Relaxed point defects in LaSrInS3Se (Pnma)

Each is one defect in a periodic cell, named by the atoms that it adds and removes. Nearby atoms may have rearranged, and its site needn't be the most stable one. Unless it was free, the lattice is the bulk crystal's, which may come from another functional.

S in place of one Sr atom (In12La12S37Se12Sr11, charge -2), relaxed in r2SCAN+rVV10:
84
Lattice="11.6512 0 0 0 12.1248 0 0 0 14.7246" pbc="T T T"
Se 1.652 3.034 0.202
Se 1.661 7.064 0.202
Se 1.64 11.135 0.203
S 4.93 3.027 1.418
S 4.933 7.077 1.4
S 4.918 11.145 1.398
Sr 7.066 1.012 1.483
Sr 7.073 5.05 1.483
Sr 7.069 9.103 1.464
In 11.004 2.994 1.677
In 11.027 7.085 1.671
In 11.006 11.129 1.699
La 3.136 5.044 2.401
La 3.145 9.119 2.405
La 3.076 1.023 2.495
S 8.715 3.039 2.838
S 8.737 7.064 2.809
S 8.7 11.098 2.815
S 0.17 5.042 3.012
S 0.203 9.096 3.019
S 0.11 1.007 3.076
S 6.041 1.018 4.329
S 5.984 5.09 4.308
S 5.918 9.098 4.278
S 2.913 3.041 4.501
S 2.84 7.093 4.523
S 2.903 11.132 4.491
La 9.075 0.991 4.962
La 8.969 5.034 5.009
La 8.836 9.037 5.006
In 5.178 3.035 5.653
In 5.132 7.095 5.675
In 5.135 11.153 5.694
S 10.543 10.962 5.838
S 10.738 3.042 5.941
Sr 1.244 4.962 5.88
S 10.765 7.065 5.93
Sr 1.211 9.255 5.931
Se 7.484 3.162 7.122
Se 7.456 7.09 7.135
Se 7.428 11.075 7.132
S 1.439 0.139 7.217
Se 4.142 5.104 7.622
Se 4.143 9.083 7.596
Se 4.343 1.114 7.69
Sr 10.449 11.11 8.736
Sr 10.327 3.108 8.78
S 0.879 5.046 8.777
Sr 10.377 7.073 8.82
S 0.849 9.014 8.822
S 0.834 1.105 8.946
In 6.481 5.079 9.025
In 6.482 9.136 9.026
In 6.518 1.047 9.091
La 2.729 11.158 9.585
La 2.8 3.108 9.699
La 2.69 7.093 9.696
S 8.8 1.012 10.198
S 8.779 9.117 10.225
S 8.763 5.081 10.255
S 5.69 7.104 10.414
S 5.686 11.116 10.449
S 5.737 3.105 10.498
S 11.508 2.997 11.606
S 11.485 11.106 11.646
S 11.483 7.047 11.673
S 2.943 1.04 11.813
S 2.938 5.062 11.841
S 2.925 9.105 11.815
La 8.522 11.126 12.344
La 8.506 3.042 12.354
La 8.525 7.091 12.368
In 0.662 0.99 13.027
In 0.642 5.017 13.031
In 0.65 9.082 13.02
Sr 4.553 7.097 13.231
Sr 4.53 11.134 13.231
S 6.696 1.022 13.312
Sr 4.546 3.04 13.271
S 6.698 5.08 13.332
S 6.698 9.113 13.313
Se 9.968 1.019 14.429
Se 9.976 5.023 14.445
Se 9.981 9.089 14.458

S in place of one Sr atom (In12La12S37Se12Sr11, charge -4), loosely relaxed in r2SCAN+rVV10:
84
Lattice="11.6512 0 0 0 12.1248 0 0 0 14.7246" pbc="T T T"
Se 1.65 7.048 0.211
Se 1.636 11.127 0.19
Se 1.673 3.043 0.264
S 4.949 11.129 1.308
S 4.953 3.018 1.399
S 4.95 7.06 1.366
Sr 7.078 9.098 1.449
Sr 7.076 1.002 1.464
Sr 7.085 5.049 1.474
In 11.002 2.999 1.681
In 10.984 7.058 1.672
In 11.008 11.121 1.688
La 3.15 9.105 2.34
La 3.145 5.024 2.396
La 3.092 0.992 2.457
S 8.707 3.029 2.835
S 8.708 7.072 2.837
S 8.699 11.096 2.798
S 0.168 5.04 3.027
S 0.192 9.069 2.98
S 0.106 1 3.06
S 6.038 0.999 4.305
S 5.973 5.065 4.293
S 5.952 9.09 4.264
S 2.963 11.05 4.307
S 2.907 3.018 4.471
S 2.863 7.066 4.476
La 9.069 0.989 4.963
La 8.969 5.03 5.012
La 8.847 9.045 5.019
In 5.165 3.005 5.659
In 5.154 7.086 5.666
In 5.101 11.141 5.704
S 10.561 10.978 5.777
S 10.738 3.045 5.928
Sr 1.255 4.948 5.883
S 10.771 7.051 5.907
Sr 1.244 9.215 5.88
Se 7.499 3.15 7.09
Se 7.505 7.022 7.117
Se 7.454 11.064 7.103
S 1.669 11.669 7.101
Se 4.235 9.011 7.549
Se 4.317 1.067 7.613
Se 4.131 5.07 7.597
Sr 10.642 11.222 8.664
Sr 10.36 3.129 8.794
S 0.861 5.113 8.773
Sr 10.352 7.079 8.798
S 0.842 8.91 8.826
In 6.461 5.065 9.008
In 6.511 9.153 9.011
In 6.496 1.063 9.051
S 0.762 1.325 9.254
La 2.625 11.218 9.509
La 2.666 3.097 9.749
La 2.715 7.107 9.672
S 8.79 1.035 10.175
S 8.812 9.165 10.181
S 8.74 5.089 10.251
S 5.723 7.108 10.408
S 5.7 11.132 10.425
S 5.713 3.103 10.478
S 11.467 11.133 11.64
S 11.466 3.174 11.748
S 11.411 7.082 11.71
S 2.903 9.094 11.823
S 2.946 1.072 11.884
S 2.921 5.11 11.854
La 8.493 3.059 12.343
La 8.507 7.119 12.34
La 8.502 11.154 12.284
In 0.641 1.061 12.963
In 0.631 9.123 12.999
In 0.634 5.126 13.121
Sr 4.551 7.111 13.21
Sr 4.524 11.137 13.172
S 6.69 1.04 13.298
Sr 4.54 3.075 13.259
S 6.689 5.092 13.317
S 6.696 9.127 13.293
Se 9.965 1.046 14.398
Se 9.903 5.09 14.538
Se 9.964 9.125 14.459

S in place of one Sr atom (In12La12S37Se12Sr11, charge +1, atomic moments summing to 0.6 μB), loosely relaxed in r2SCAN+rVV10:
84
Lattice="11.6512 0 0 0 12.1248 0 0 0 14.7246" pbc="T T T"
Se 1.62 3.038 0.191
Se 1.626 7.1 0.245
Se 1.629 11.148 0.231
S 4.9 3.033 1.408
S 4.913 7.098 1.42
S 4.903 11.14 1.407
Sr 7.039 1.026 1.48
Sr 7.037 5.071 1.456
Sr 7.036 9.137 1.474
In 10.966 3.046 1.668
In 10.998 7.147 1.707
In 11.002 11.204 1.702
La 3.106 5.052 2.366
La 3.095 9.123 2.355
La 3.05 1.024 2.456
S 8.682 7.126 2.836
S 8.672 3.083 2.856
S 8.723 11.122 2.908
S 0.076 1.085 3.109
S 0.102 5.08 3.053
S 0.107 9.173 3.12
S 6.02 1.035 4.321
S 5.981 5.068 4.296
S 6.041 9.092 4.327
S 2.812 3.044 4.464
S 2.877 7.086 4.504
S 2.913 11.111 4.455
La 9.009 1.078 4.912
La 8.909 5.145 4.948
La 8.973 9.083 4.943
In 5.074 3.042 5.569
In 5.19 11.125 5.638
In 5.161 7.08 5.656
Sr 1.232 5.014 5.859
Sr 1.344 9.166 5.927
S 10.58 3.123 6.036
S 10.779 7.147 5.953
S 11.095 11.486 6.183
S 1.306 0.203 6.743
Se 7.732 3.056 7.017
Se 7.467 7.075 7.149
Se 7.693 11.098 7.056
Se 4.329 1.026 7.549
Se 4.252 4.975 7.559
Se 4.213 9.113 7.558
S 0.864 0.971 8.687
S 0.921 5.023 8.749
Sr 10.386 7.041 8.847
S 0.868 9.065 8.79
Sr 10.364 3.065 8.913
Sr 10.325 11.03 8.949
In 6.51 9.048 9.031
In 6.514 0.952 9.097
In 6.49 5.119 9.093
La 2.75 11.052 9.614
La 2.796 3.063 9.675
La 2.679 7.068 9.732
S 8.769 0.997 10.259
S 8.749 5.061 10.281
S 8.743 9.032 10.291
S 5.719 3.037 10.389
S 5.606 7.086 10.422
S 5.688 11.058 10.4
S 11.5 2.966 11.632
S 2.905 0.991 11.738
S 11.504 7.034 11.676
S 11.463 11.111 11.694
S 2.926 5.027 11.821
S 2.908 9.103 11.826
La 8.501 3.018 12.41
La 8.525 7.061 12.436
La 8.502 11.096 12.423
In 0.632 4.999 13.035
In 0.628 9.073 13.042
In 0.651 0.991 13.068
Sr 4.529 3.002 13.245
Sr 4.521 11.118 13.238
S 6.671 0.996 13.308
S 6.667 5.042 13.302
Sr 4.53 7.071 13.256
S 6.676 9.085 13.323
Se 9.944 1.004 14.488
Se 9.967 5.023 14.471
Se 9.98 9.085 14.516

S in place of one Sr atom (In12La12S37Se12Sr11, charge -1, atomic moments summing to 0.7 μB), loosely relaxed in r2SCAN+rVV10:
84
Lattice="11.6512 0 0 0 12.1248 0 0 0 14.7246" pbc="T T T"
Se 1.639 3.036 0.185
Se 1.656 7.091 0.209
Se 1.645 11.133 0.211
S 4.929 3.035 1.407
S 4.939 7.091 1.402
S 4.925 11.143 1.403
Sr 7.071 1.023 1.497
Sr 7.08 5.062 1.479
Sr 7.08 9.116 1.478
In 11.007 3.01 1.699
In 11.03 7.108 1.687
In 11.016 11.16 1.708
La 3.138 5.057 2.384
La 3.136 9.122 2.382
La 3.083 1.031 2.477
S 8.744 7.086 2.833
S 8.715 3.059 2.856
S 8.723 11.118 2.859
S 0.178 5.063 3.015
S 0.127 1.028 3.095
S 0.179 9.125 3.052
S 6.046 1.024 4.331
S 6.001 5.097 4.302
S 6.002 9.086 4.298
S 2.896 3.053 4.482
S 2.865 7.104 4.508
S 2.933 11.131 4.481
La 9.091 1.034 4.985
La 8.959 5.071 5.01
La 8.949 9.093 5.006
In 5.155 3.059 5.606
In 5.186 11.119 5.634
In 5.148 7.091 5.674
Sr 1.25 4.986 5.876
S 10.783 7.093 5.943
Sr 1.263 9.245 5.928
S 10.718 3.098 5.958
S 10.669 11.072 5.971
S 1.674 0.25 7.012
Se 7.421 3.065 7.139
Se 7.469 7.091 7.138
Se 7.438 11.122 7.152
Se 4.191 1.08 7.641
Se 4.14 5.09 7.603
Se 4.154 9.095 7.585
S 0.835 1.015 8.759
Sr 10.306 3.086 8.789
S 0.865 5.036 8.775
Sr 10.37 7.061 8.829
S 0.842 9.061 8.808
Sr 10.327 11.051 8.829
In 6.462 5.061 9.031
In 6.466 9.103 9.038
In 6.509 1.013 9.074
La 2.721 11.101 9.608
La 2.747 3.089 9.714
La 2.674 7.079 9.697
S 8.784 1.007 10.241
S 8.738 5.062 10.258
S 8.74 9.075 10.268
S 5.673 3.052 10.442
S 5.648 7.08 10.408
S 5.666 11.109 10.429
S 11.513 2.977 11.586
S 11.481 7.051 11.668
S 11.469 11.109 11.655
S 2.917 1.011 11.787
S 2.928 5.055 11.836
S 2.921 9.096 11.814
La 8.516 3.03 12.38
La 8.522 7.069 12.398
La 8.517 11.113 12.395
In 0.653 0.99 13.04
In 0.631 5.01 13.017
In 0.647 9.083 13.028
Sr 4.548 7.084 13.234
Sr 4.528 11.123 13.234
S 6.69 1.012 13.318
Sr 4.536 3.019 13.254
S 6.686 5.051 13.321
S 6.692 9.098 13.32
Se 9.978 5.017 14.444
Se 9.966 1.02 14.453
Se 9.984 9.092 14.478

S in place of one La atom (In12La11S37Se12Sr12, charge +1), loosely relaxed in r2SCAN+rVV10:
84
Lattice="11.6512 0 0 0 12.1248 0 0 0 14.7246" pbc="T T T"
Se 1.641 3.137 0.108
Se 1.638 11.025 0.108
Se 1.679 7.08 0.278
Sr 7.484 1.002 1.301
S 4.907 7.065 1.445
S 5.008 2.681 1.496
Sr 7.127 5.092 1.521
Sr 7.123 9.043 1.525
S 5.013 11.437 1.497
In 10.998 7.065 1.633
In 11.06 3.037 1.678
In 11.063 11.092 1.684
La 3.045 5.003 2.378
La 3.046 9.13 2.376
S 4.477 0.998 2.683
S 8.728 3.081 2.864
S 8.748 7.068 2.904
S 8.728 11.052 2.869
S 11.633 1.004 3.071
S 0.161 5.058 3.056
S 0.163 9.071 3.061
S 5.877 0.999 4.193
S 5.996 5.044 4.285
S 6 9.078 4.293
S 2.954 3.104 4.508
S 2.885 7.068 4.45
S 2.958 11.03 4.509
La 9.142 1.004 4.905
La 8.956 5.038 5.03
La 8.96 9.092 5.035
In 5.187 7.058 5.601
Sr 1.351 1.004 5.714
In 5.058 3.207 5.839
In 5.06 10.916 5.842
S 10.807 3.04 5.943
Sr 1.26 5.068 5.892
Sr 1.261 9.064 5.895
S 10.808 11.093 5.944
S 10.747 7.064 5.985
Se 7.459 2.932 6.969
Se 7.46 11.198 6.975
Se 7.432 7.06 7.174
Se 4.179 1.001 7.554
Se 4.156 5.107 7.629
Se 4.154 9.03 7.641
S 0.888 1.009 8.657
Sr 10.381 3.019 8.82
S 0.854 5.059 8.768
S 0.855 9.083 8.771
Sr 10.383 11.121 8.82
Sr 10.38 7.071 8.88
In 6.473 1.006 9.005
In 6.443 5.109 9.11
In 6.443 9.036 9.11
La 2.666 3.029 9.663
La 2.665 11.111 9.661
La 2.645 7.07 9.764
S 8.73 1.007 10.199
S 8.73 5.053 10.246
S 8.727 9.089 10.248
S 5.655 3.034 10.373
S 5.657 11.109 10.38
S 5.647 7.073 10.516
S 11.454 3.01 11.614
S 11.45 11.128 11.618
S 2.924 1.006 11.756
S 2.919 5.031 11.807
S 11.474 7.073 11.752
S 2.919 9.11 11.807
La 8.512 3.03 12.345
La 8.511 11.114 12.348
La 8.446 7.07 12.413
In 0.674 1.004 12.977
In 0.632 4.986 13.049
In 0.638 9.154 13.062
Sr 4.499 2.981 13.196
Sr 4.502 11.157 13.198
S 6.683 1.009 13.274
Sr 4.475 7.071 13.284
S 6.607 4.99 13.397
S 6.616 9.146 13.4
Se 10.03 1.024 14.407
Se 9.917 5.073 14.502
Se 9.923 9.092 14.509

S in place of one La atom (In12La11S37Se12Sr12, charge -1), loosely relaxed in r2SCAN+rVV10:
84
Lattice="11.6512 0 0 0 12.1248 0 0 0 14.7246" pbc="T T T"
Se 1.555 3.145 0.093
Se 1.554 11.005 0.093
Se 1.66 7.072 0.268
S 4.867 2.748 1.391
S 4.894 7.073 1.43
S 4.868 11.396 1.392
Sr 7.237 1.011 1.513
Sr 7.093 5.082 1.53
Sr 7.089 9.067 1.532
In 10.987 7.072 1.645
In 11.009 3.033 1.694
In 11.008 11.111 1.694
S 3.871 1.01 2.083
La 3.04 4.989 2.372
La 3.04 9.159 2.367
S 8.718 3.101 2.895
S 8.738 7.072 2.906
S 8.717 11.048 2.896
S 11.606 1.01 3.088
S 0.156 5.063 3.065
S 0.159 9.081 3.066
S 6.042 5.065 4.316
S 6.048 9.076 4.319
S 6.275 1.008 4.416
S 2.904 7.077 4.44
S 2.987 3.125 4.502
S 2.988 11.022 4.5
La 9.122 1.011 4.979
La 8.993 9.087 5.048
La 8.988 5.054 5.05
In 5.238 3.002 5.619
In 5.237 11.139 5.619
Sr 1.392 1.01 5.675
In 5.177 7.071 5.674
Sr 1.314 5.066 5.904
Sr 1.312 9.082 5.906
S 10.841 3.056 5.961
S 10.796 7.07 6.003
S 10.839 11.09 5.961
Se 7.506 3.088 7.19
Se 7.496 7.075 7.156
Se 7.507 11.062 7.189
Se 4.217 1.007 7.567
Se 4.172 5.09 7.61
Se 4.171 9.054 7.61
S 0.907 1.013 8.643
Sr 10.379 3.025 8.842
S 0.862 5.066 8.781
S 0.863 9.083 8.784
Sr 10.379 11.122 8.841
Sr 10.377 7.075 8.906
In 6.482 1.008 9.042
In 6.483 5.048 9.058
In 6.483 9.102 9.057
La 2.7 3.038 9.63
La 2.7 11.112 9.63
La 2.72 7.073 9.69
S 8.73 1.01 10.261
S 8.742 5.053 10.302
S 8.741 9.095 10.304
S 5.642 3.027 10.425
S 5.641 11.12 10.427
S 5.694 7.075 10.46
S 11.387 3.012 11.647
S 11.387 11.139 11.649
S 2.852 1.011 11.752
S 2.888 5.044 11.787
S 11.433 7.076 11.769
S 2.889 9.101 11.785
La 8.46 3.03 12.398
La 8.421 7.074 12.421
La 8.459 11.119 12.4
In 0.597 1.013 13.023
In 0.597 4.996 13.047
In 0.598 9.153 13.048
Sr 4.451 2.987 13.193
Sr 4.451 11.16 13.194
Sr 4.458 7.073 13.255
S 6.642 1.011 13.353
S 6.575 5.01 13.397
S 6.578 9.135 13.399
Se 9.926 1.016 14.474
Se 9.874 5.083 14.526
Se 9.877 9.074 14.528

S in place of one La atom (In12La11S37Se12Sr12, charge -3), loosely relaxed in r2SCAN+rVV10:
84
Lattice="11.6512 0 0 0 12.1248 0 0 0 14.7246" pbc="T T T"
Se 1.464 3.278 0.076
Se 1.533 11.072 0.137
Se 1.647 7.143 0.282
S 3.98 1.438 1.135
S 4.905 3.279 1.356
Sr 7.128 8.941 1.445
S 5.012 10.694 1.355
Sr 7.126 5.07 1.454
S 4.902 6.96 1.476
Sr 6.748 0.91 1.605
In 10.94 2.994 1.684
In 10.991 7.076 1.672
In 10.962 11.118 1.7
La 2.972 5.017 2.394
La 3.118 9.148 2.382
S 8.635 3.015 2.846
S 8.744 7.029 2.932
S 8.649 11.051 2.854
S 11.58 1.002 3.104
S 0.062 5.03 3.097
S 0.095 9.093 3.094
S 6.093 5.051 4.361
S 6.086 9.015 4.367
S 6.149 0.997 4.467
S 2.923 7.059 4.52
S 2.977 3.132 4.55
S 2.982 11.002 4.578
La 9.06 0.987 4.925
La 8.992 5.017 5.017
La 8.997 9.084 5.01
In 5.218 11.065 5.647
Sr 1.398 1.002 5.666
In 5.203 3.035 5.665
In 5.212 7.036 5.703
Sr 1.301 5.047 5.923
Sr 1.301 9.074 5.913
S 10.821 3.018 5.952
S 10.792 7.055 6.007
S 10.817 11.098 5.962
Se 7.506 3.062 7.198
Se 7.525 7.049 7.195
Se 7.496 11.059 7.192
Se 4.189 1.014 7.65
Se 4.173 5.087 7.655
Se 4.174 9.047 7.674
S 0.904 1.014 8.641
Sr 10.379 3.016 8.829
S 0.867 5.069 8.793
S 0.875 9.089 8.794
Sr 10.39 11.13 8.84
Sr 10.382 7.079 8.894
In 6.479 1.004 9.058
In 6.501 5.046 9.073
In 6.486 9.1 9.09
La 2.702 3.027 9.676
La 2.711 11.128 9.685
La 2.719 7.082 9.754
S 8.745 1.01 10.257
S 8.777 5.044 10.28
S 8.769 9.111 10.27
S 5.668 3.03 10.448
S 5.703 7.069 10.47
S 5.665 11.126 10.468
S 11.408 3.011 11.621
S 11.432 11.145 11.644
S 11.487 7.107 11.737
S 2.858 1.018 11.792
S 2.921 5.048 11.811
S 2.932 9.13 11.84
La 8.485 3.034 12.409
La 8.451 7.08 12.387
La 8.486 11.118 12.41
In 0.576 5.023 13.005
In 0.604 1.024 13.076
In 0.64 9.181 13.095
Sr 4.484 2.978 13.267
S 6.633 5.055 13.292
Sr 4.493 7.08 13.311
S 6.652 9.087 13.273
Sr 4.497 11.213 13.349
S 6.716 1.023 13.352
Se 9.936 1.048 14.479
Se 9.857 5.166 14.51
Se 9.905 9.097 14.5

S in place of one La atom (In12La11S37Se12Sr12, charge -2, atomic moments summing to 0.7 μB), loosely relaxed in r2SCAN+rVV10:
84
Lattice="11.6512 0 0 0 12.1248 0 0 0 14.7246" pbc="T T T"
Se 1.524 3.205 0.111
Se 1.563 11.072 0.139
Se 1.645 7.107 0.274
S 3.781 1.355 1.071
S 5 10.906 1.419
S 4.899 3.061 1.456
Sr 7.107 5.076 1.471
S 4.891 7.003 1.451
Sr 7.1 8.995 1.472
Sr 6.949 0.918 1.57
In 10.951 3.001 1.697
In 10.996 7.076 1.673
In 10.98 11.117 1.702
La 2.996 5.021 2.421
La 3.092 9.17 2.395
S 8.642 3.042 2.86
S 8.742 7.045 2.908
S 8.673 11.045 2.874
S 11.567 1.005 3.112
S 0.09 5.036 3.089
S 0.122 9.094 3.085
S 6.052 5.049 4.326
S 6.059 9.029 4.348
S 6.151 0.997 4.413
S 2.963 3.132 4.55
S 2.904 7.067 4.503
S 2.968 11.008 4.574
La 9.053 0.991 4.951
La 8.976 5.03 5.026
La 8.979 9.085 5.025
In 5.203 3.013 5.648
In 5.214 11.091 5.633
Sr 1.382 1.005 5.674
In 5.192 7.043 5.698
Sr 1.29 5.052 5.929
Sr 1.294 9.079 5.919
S 10.806 3.03 5.955
S 10.782 7.062 5.998
S 10.809 11.094 5.964
Se 7.494 3.068 7.181
Se 7.51 7.049 7.17
Se 7.487 11.064 7.183
Se 4.203 1.01 7.635
Se 4.175 5.092 7.648
Se 4.176 9.048 7.664
S 0.911 1.013 8.649
Sr 10.389 3.02 8.839
S 0.873 5.069 8.801
S 0.874 9.09 8.796
Sr 10.393 11.129 8.843
Sr 10.383 7.077 8.892
In 6.482 1.003 9.06
In 6.497 5.049 9.069
In 6.481 9.102 9.084
La 2.712 3.027 9.666
La 2.722 7.087 9.738
La 2.715 11.124 9.676
S 8.749 1.01 10.259
S 8.771 5.045 10.283
S 8.764 9.106 10.272
S 5.668 3.032 10.447
S 5.708 7.071 10.471
S 5.667 11.124 10.468
S 11.423 3.021 11.647
S 11.476 7.102 11.738
S 11.429 11.141 11.654
S 2.87 1.018 11.784
S 2.92 5.045 11.816
S 2.926 9.126 11.836
La 8.492 3.032 12.403
La 8.46 7.08 12.389
La 8.484 11.116 12.4
In 0.608 5.035 13.022
In 0.609 1.016 13.054
In 0.641 9.166 13.08
Sr 4.497 2.985 13.259
S 6.637 5.046 13.326
Sr 4.497 7.081 13.282
S 6.648 9.094 13.313
Sr 4.495 11.197 13.321
S 6.695 1.023 13.362
Se 9.938 1.035 14.487
Se 9.899 5.11 14.511
Se 9.92 9.103 14.511

S in place of one In atom (In11La12S37Se12Sr12, charge +1), loosely relaxed in r2SCAN+rVV10:
84
Lattice="11.6512 0 0 0 12.1248 0 0 0 14.7246" pbc="T T T"
Se 1.673 3.12 0.302
Se 1.654 7.068 0.301
Se 1.67 11.018 0.3
S 4.913 3.023 1.413
S 4.93 7.07 1.401
S 4.914 11.117 1.41
Sr 7.004 1.009 1.548
Sr 7.053 5.038 1.48
Sr 7.055 9.102 1.481
In 11.063 3.109 1.72
In 10.987 7.066 1.72
In 11.063 11.022 1.719
La 3.071 1.005 2.315
La 3.136 5.052 2.394
La 3.136 9.087 2.394
S 8.747 3.019 2.804
S 8.704 7.069 2.837
S 8.748 11.125 2.804
S 0.116 1.004 3.003
S 0.136 5.094 3.125
S 0.137 9.039 3.125
S 6.015 1.01 4.347
S 6.001 5.049 4.316
S 5.999 9.09 4.316
S 2.902 3.024 4.484
S 2.899 7.069 4.528
S 2.901 11.117 4.484
La 8.964 1.008 4.976
La 8.974 5.049 4.991
La 8.971 9.089 4.988
In 5.181 3.043 5.685
In 5.182 7.07 5.696
In 5.181 11.101 5.681
Sr 1.264 1.007 5.834
S 10.774 3.021 5.918
Sr 1.278 5.043 5.932
Sr 1.28 9.095 5.931
S 10.774 11.115 5.915
S 10.768 7.07 5.987
Se 7.497 3.059 7.141
Se 7.496 11.091 7.14
Se 7.486 7.074 7.151
Se 4.19 1.006 7.585
Se 4.159 5.051 7.605
Se 4.159 9.092 7.604
S 0.891 1.009 8.696
Sr 10.367 3.003 8.779
S 0.857 5.011 8.839
S 0.857 9.133 8.84
Sr 10.367 11.142 8.778
Sr 10.402 7.071 8.87
In 6.474 1.009 9.027
In 6.498 5.052 9.043
In 6.501 9.088 9.04
La 2.737 2.996 9.683
La 2.678 7.07 9.738
La 2.739 11.149 9.684
S 8.741 1.009 10.212
S 8.807 5.043 10.262
S 8.81 9.1 10.261
S 5.701 3.037 10.438
S 5.681 7.071 10.417
S 5.708 11.106 10.433
S 2.921 1.01 11.747
S 11.58 2.744 11.673
S 11.547 7.07 11.723
S 11.578 11.404 11.677
S 2.899 5.024 11.86
S 2.898 9.115 11.858
La 8.429 3.03 12.32
La 8.433 11.114 12.318
La 8.534 7.074 12.384
S 0.386 1.007 12.778
Sr 4.516 3.002 13.246
In 0.745 5.096 13.209
Sr 4.561 7.071 13.236
In 0.747 9.036 13.211
Sr 4.516 11.139 13.243
S 6.688 5.058 13.324
S 6.688 9.086 13.326
S 6.715 1.007 13.387
Se 10.021 1.011 14.107
Se 10.012 4.994 14.429
Se 10.011 9.153 14.424

Se in place of one Sr atom (In12La12S36Se13Sr11, charge +2), loosely relaxed in r2SCAN+rVV10:
84
Lattice="11.6512 0 0 0 12.1248 0 0 0 14.7246" pbc="T T T"
Se 1.633 3.016 0.305
Se 1.621 7.069 0.275
Se 1.633 11.119 0.306
S 4.944 3.043 1.4
S 4.909 7.073 1.422
S 4.944 11.102 1.397
Sr 7.094 1.011 1.457
Sr 7.056 5.05 1.474
Sr 7.056 9.094 1.476
In 10.906 3.172 1.586
In 10.905 10.968 1.583
In 10.989 7.07 1.719
La 3.215 1.009 2.399
La 3.113 5.038 2.376
La 3.113 9.105 2.381
S 8.717 3.019 2.915
S 8.67 7.073 2.888
S 8.716 11.132 2.913
S 0.254 1.009 3.102
S 0.089 5.039 3.123
S 0.085 9.102 3.124
S 5.891 1.013 4.278
S 5.957 5.019 4.313
S 5.955 9.12 4.311
S 2.821 2.964 4.528
S 2.882 7.071 4.499
S 2.826 11.182 4.529
La 8.969 9.069 4.945
La 8.967 5.084 4.951
La 8.682 1.011 5.068
Se 0.72 1.016 5.32
In 5.144 3.036 5.723
In 5.181 7.07 5.656
In 5.147 11.109 5.719
S 10.881 2.722 5.932
Sr 1.315 5.022 5.912
Sr 1.319 9.125 5.911
S 10.888 11.43 5.934
S 10.795 7.076 5.952
Se 7.687 3.135 7.072
Se 7.491 7.072 7.097
Se 7.686 11.009 7.067
Se 4.419 1.007 7.582
Se 4.211 5.028 7.584
Se 4.208 9.112 7.589
S 1.038 1.008 8.543
S 0.894 5.047 8.768
Sr 10.394 7.072 8.845
S 0.891 9.102 8.769
Sr 10.479 2.985 8.888
Sr 10.472 11.16 8.887
In 6.521 5.074 9.033
In 6.522 9.067 9.031
In 6.508 1.009 9.171
La 2.749 3.017 9.652
La 2.701 7.073 9.732
La 2.754 11.128 9.651
S 8.783 1.013 10.244
S 8.786 5.035 10.231
S 8.786 9.107 10.233
S 5.709 3.069 10.433
S 5.676 7.073 10.407
S 5.712 11.073 10.432
S 11.452 2.999 11.734
S 11.464 7.074 11.684
S 11.449 11.148 11.73
S 2.907 1.009 11.812
S 2.905 5.033 11.84
S 2.902 9.108 11.839
La 8.475 7.072 12.333
La 8.488 3.055 12.366
La 8.488 11.092 12.361
In 0.635 5.06 13.03
In 0.633 9.09 13.028
In 0.667 1.008 13.095
Sr 4.541 3.025 13.236
Sr 4.528 7.072 13.25
Sr 4.54 11.118 13.233
S 6.717 1.009 13.306
S 6.682 5.059 13.317
S 6.683 9.086 13.317
Se 9.967 5.08 14.51
Se 9.965 9.062 14.508
Se 10.037 1.007 14.681

Se in place of one Sr atom (In12La12S36Se13Sr11, charge -2), loosely relaxed in r2SCAN+rVV10:
84
Lattice="11.6512 0 0 0 12.1248 0 0 0 14.7246" pbc="T T T"
Se 1.647 3.028 0.19
Se 1.66 7.081 0.185
Se 1.644 11.144 0.196
S 4.929 3.027 1.402
S 4.932 7.086 1.388
S 4.917 11.147 1.399
Sr 7.072 1.015 1.481
Sr 7.075 5.055 1.476
Sr 7.073 9.105 1.466
In 11.005 2.994 1.679
In 11.031 7.092 1.666
In 11.003 11.139 1.688
La 3.145 5.052 2.391
La 3.149 9.117 2.402
La 3.076 1.032 2.47
S 8.718 3.046 2.83
S 8.744 7.07 2.801
S 8.706 11.099 2.822
S 0.184 5.047 2.998
S 0.212 9.108 3.007
S 0.122 1.006 3.076
S 6.075 1.023 4.329
S 5.979 5.094 4.29
S 5.918 9.097 4.271
S 2.928 3.046 4.477
S 2.843 7.096 4.51
S 2.933 11.155 4.51
La 9.086 1.002 4.962
La 8.97 5.042 4.999
La 8.844 9.038 5.013
In 5.191 3.039 5.642
In 5.133 7.088 5.673
In 5.187 11.153 5.693
S 10.741 3.06 5.924
Sr 1.252 4.961 5.866
S 10.771 7.067 5.923
Sr 1.212 9.257 5.912
S 10.536 10.969 5.872
Se 1.62 0.228 6.847
Se 7.502 3.182 7.101
Se 7.454 7.07 7.131
Se 7.454 11.011 7.136
Se 4.134 5.079 7.605
Se 4.137 9.046 7.588
Se 4.406 1.068 7.697
S 0.837 1.058 8.819
Sr 10.33 3.09 8.769
S 0.866 5.045 8.762
Sr 10.368 7.073 8.81
S 0.837 9.055 8.798
Sr 10.386 11.089 8.769
In 6.476 5.067 9.021
In 6.47 9.123 9.029
In 6.548 1.048 9.122
La 2.758 11.148 9.524
La 2.765 3.08 9.673
La 2.671 7.091 9.682
S 8.813 1.016 10.229
S 8.761 9.097 10.245
S 8.758 5.076 10.253
S 5.669 7.091 10.402
S 5.708 3.11 10.493
S 5.682 11.101 10.454
S 11.487 3.004 11.61
S 11.448 11.119 11.649
S 11.475 7.062 11.658
S 2.923 1.027 11.774
S 2.921 5.053 11.819
S 2.912 9.113 11.79
La 8.497 3.05 12.362
La 8.515 7.083 12.375
La 8.505 11.117 12.362
In 0.654 0.997 13.015
In 0.63 5.029 13.012
In 0.644 9.099 13.004
Sr 4.537 7.094 13.216
Sr 4.511 11.131 13.222
S 6.682 1.018 13.308
Sr 4.529 3.034 13.251
S 6.684 5.077 13.332
S 6.684 9.104 13.32
Se 9.96 1.029 14.44
Se 9.973 5.036 14.436
Se 9.98 9.094 14.46
